Relaxed structures: P63/mmc Ti2AlC(0001) on F-43m InAs(110)

16 cells of Ti2AlC(0001) on 5 of InAs(110), with [11-20] along [001]; the film is strained by +1.8% and −0.3% in the plane and −0.4% along its normal. The learned potential PET-MAD placed the film on the substrate, for up to three pairs of terminations. DFT then relaxed up to 6 Å on each side of the interface, with the rest of the substrate held and the rest of the film rigid, and the same atoms of each slab alone.

The strained slab of P63/mmc Ti2AlC(0001) alone (32 Al, 32 C and 64 Ti atoms), relaxed in r2SCAN+rVV10:
128
Lattice="0 6.0877 0 -21.5233 0 0 0 0 25.6" pbc="T T F"
Ti -21.381 1.494 7.146
Ti -16 1.494 7.146
Ti -10.619 1.494 7.146
Ti -5.238 1.494 7.146
Ti -18.69 3.016 7.146
Ti -13.309 3.016 7.146
Ti -7.928 3.016 7.146
Ti -2.547 3.016 7.146
Ti -21.381 4.538 7.146
Ti -16 4.538 7.146
Ti -10.619 4.538 7.146
Ti -5.238 4.538 7.146
Ti -18.69 6.06 7.146
Ti -13.309 6.06 7.146
Ti -7.928 6.06 7.146
Ti -2.547 6.06 7.146
C -19.591 1.494 8.254
C -14.21 1.494 8.255
C -8.83 1.494 8.254
C -3.449 1.494 8.254
C -16.901 3.016 8.255
C -11.52 3.016 8.255
C -6.139 3.016 8.255
C -0.758 3.016 8.254
C -19.591 4.538 8.254
C -14.21 4.538 8.254
C -8.83 4.538 8.254
C -3.449 4.538 8.254
C -16.901 6.06 8.254
C -11.52 6.06 8.255
C -6.139 6.06 8.255
C -0.758 6.06 8.255
Ti -17.799 1.494 9.425
Ti -12.418 1.494 9.425
Ti -7.037 1.494 9.425
Ti -1.657 1.494 9.425
Ti -20.489 3.016 9.425
Ti -15.109 3.016 9.425
Ti -9.728 3.016 9.425
Ti -4.347 3.016 9.425
Ti -17.799 4.538 9.425
Ti -12.418 4.538 9.425
Ti -7.037 4.538 9.425
Ti -1.657 4.538 9.425
Ti -20.489 6.06 9.425
Ti -15.109 6.06 9.425
Ti -9.728 6.06 9.425
Ti -4.347 6.06 9.425
Al -21.402 1.495 11.684
Al -16.021 1.495 11.684
Al -10.64 1.495 11.684
Al -5.26 1.495 11.684
Al -18.712 3.017 11.684
Al -13.331 3.017 11.684
Al -7.95 3.017 11.684
Al -2.569 3.017 11.684
Al -21.402 4.539 11.684
Al -16.021 4.539 11.684
Al -10.64 4.539 11.684
Al -5.26 4.539 11.684
Al -18.712 6.061 11.684
Al -13.331 6.061 11.684
Al -7.95 6.061 11.684
Al -2.569 6.061 11.684
Ti -17.808 1.494 13.926
Ti -12.427 1.494 13.926
Ti -7.046 1.494 13.926
Ti -1.665 1.494 13.926
Ti -20.498 3.015 13.926
Ti -15.118 3.015 13.926
Ti -9.737 3.015 13.926
Ti -4.356 3.015 13.926
Ti -17.808 4.537 13.926
Ti -12.427 4.537 13.926
Ti -7.046 4.537 13.926
Ti -1.665 4.537 13.926
Ti -20.498 6.059 13.926
Ti -15.118 6.059 13.926
Ti -9.737 6.059 13.926
Ti -4.356 6.059 13.926
C -19.6 1.492 15.067
C -14.219 1.492 15.067
C -8.839 1.492 15.067
C -3.458 1.492 15.067
C -16.91 3.014 15.067
C -11.529 3.014 15.067
C -6.148 3.014 15.067
C -0.767 3.014 15.067
C -19.6 4.536 15.067
C -14.219 4.536 15.067
C -8.839 4.536 15.067
C -3.458 4.536 15.067
C -16.91 6.058 15.067
C -11.529 6.058 15.067
C -6.148 6.058 15.067
C -0.767 6.058 15.067
Ti -21.392 1.493 16.222
Ti -16.012 1.493 16.222
Ti -10.631 1.493 16.222
Ti -5.25 1.493 16.222
Ti -18.702 3.015 16.222
Ti -13.321 3.015 16.222
Ti -7.94 3.015 16.222
Ti -2.559 3.015 16.222
Ti -21.392 4.537 16.222
Ti -16.012 4.537 16.222
Ti -10.631 4.537 16.222
Ti -5.25 4.537 16.222
Ti -18.702 6.059 16.222
Ti -13.321 6.059 16.222
Ti -7.94 6.059 16.222
Ti -2.559 6.059 16.222
Al -17.786 1.492 18.447
Al -12.405 1.492 18.447
Al -7.024 1.492 18.447
Al -1.643 1.492 18.447
Al -20.476 3.014 18.447
Al -15.095 3.014 18.447
Al -9.714 3.014 18.447
Al -4.334 3.014 18.447
Al -17.786 4.536 18.447
Al -12.405 4.536 18.447
Al -7.024 4.536 18.447
Al -1.643 4.536 18.447
Al -20.476 6.058 18.447
Al -15.095 6.058 18.447
Al -9.714 6.058 18.447
Al -4.334 6.058 18.447
